Relaxed crystal structures

YbZnIn (P63/mmc), relaxed in r2SCAN:
{"group": "P6_3/mmc", "cell": {"a": 4.697, "c": 7.11}, "sites": [["Yb", "2a", 0, 0, 0], ["Zn", "2c", "1/3", "2/3", 0.25], ["In", "2d", "1/3", "2/3", 0.75]]}

YbMgIn (P-62m), relaxed in r2SCAN:
{"group": "P-62m", "cell": {"a": 7.614, "c": 4.677}, "sites": [["Yb", "3f", 0.5723, 0, 0], ["Mg", "3g", 0.2397, 0, 0.5], ["In", "2d", "1/3", "2/3", 0.5], ["In", "1a", 0, 0, 0]]}

Yb2In (Pnma), relaxed in r2SCAN:
{"group": "Pnma", "cell": {"a": 6.916, "b": 5.234, "c": 9.645}, "sites": [["Yb", "4c", 0.0291, 0.25, 0.7117], ["Yb", "4c", 0.1851, 0.25, 0.0708], ["In", "4c", 0.7206, 0.25, 0.1031]]}

LiLuIn (P-62m), relaxed in r2SCAN:
{"group": "P-62m", "cell": {"a": 6.964, "c": 4.829}, "sites": [["Lu", "3f", 0.5567, 0, 0], ["Li", "3g", 0.2255, 0, 0.5], ["In", "2d", "1/3", "2/3", 0.5], ["In", "1a", 0, 0, 0]]}

LiLuIn (P63/mmc), relaxed in r2SCAN:
{"group": "P6_3/mmc", "cell": {"a": 4.803, "c": 6.753}, "sites": [["Lu", "2a", 0, 0, 0], ["Li", "2c", "1/3", "2/3", 0.25], ["In", "2d", "1/3", "2/3", 0.75]]}

LiYb2In3 (P-6m2), relaxed in r2SCAN:
{"group": "P-6m2", "cell": {"a": 4.924, "c": 7.22}, "sites": [["Yb", "2g", 0, 0, 0.2416], ["Li", "1c", "1/3", "2/3", 0], ["In", "1e", "2/3", "1/3", 0], ["In", "1d", "1/3", "2/3", 0.5], ["In", "1f", "2/3", "1/3", 0.5]]}

LiYb2In3 (P3m1), relaxed in r2SCAN:
{"group": "P3m1", "cell": {"a": 4.869, "c": 7.469}, "sites": [["Yb", "1a", 0, 0, 0.25], ["Yb", "1a", 0, 0, 0.7695], ["Li", "1b", "1/3", "2/3", 0.9855], ["In", "1c", "2/3", "1/3", 0.0251], ["In", "1b", "1/3", "2/3", 0.5615], ["In", "1c", "2/3", "1/3", 0.4573]]}

Yb3CdIn2 (P-3m1), relaxed in r2SCAN:
{"group": "P-3m1", "cell": {"a": 5.322, "c": 6.522}, "sites": [["Cd", "1a", 0, 0, 0], ["In", "2d", "1/3", "2/3", 0.3282], ["Yb", "1b", 0, 0, 0.5], ["Yb", "2d", "1/3", "2/3", 0.8317]]}

EuZnIn (P63/mmc), relaxed in r2SCAN:
{"group": "P6_3/mmc", "cell": {"a": 4.794, "c": 7.577}, "sites": [["Eu", "2a", 0, 0, 0], ["Zn", "2c", "1/3", "2/3", 0.25], ["In", "2d", "1/3", "2/3", 0.75]]}

LiGdIn (P63/mmc), relaxed in r2SCAN:
{"group": "P6_3/mmc", "cell": {"a": 4.901, "c": 7.029}, "sites": [["Gd", "2a", 0, 0, 0], ["Li", "2c", "1/3", "2/3", 0.25], ["In", "2d", "1/3", "2/3", 0.75]]}

CaHgIn (P63/mmc), relaxed in r2SCAN:
{"group": "P6_3/mmc", "cell": {"a": 4.916, "c": 7.378}, "sites": [["Ca", "2a", 0, 0, 0], ["Hg", "2c", "1/3", "2/3", 0.25], ["In", "2d", "1/3", "2/3", 0.75]]}

CaYbZn2In2 (P-3m1), relaxed in r2SCAN:
{"group": "P-3m1", "cell": {"a": 4.712, "c": 7.29}, "sites": [["Ca", "1a", 0, 0, 0], ["Yb", "1b", 0, 0, 0.5], ["Zn", "2d", "1/3", "2/3", 0.2849], ["In", "2d", "1/3", "2/3", 0.7247]]}
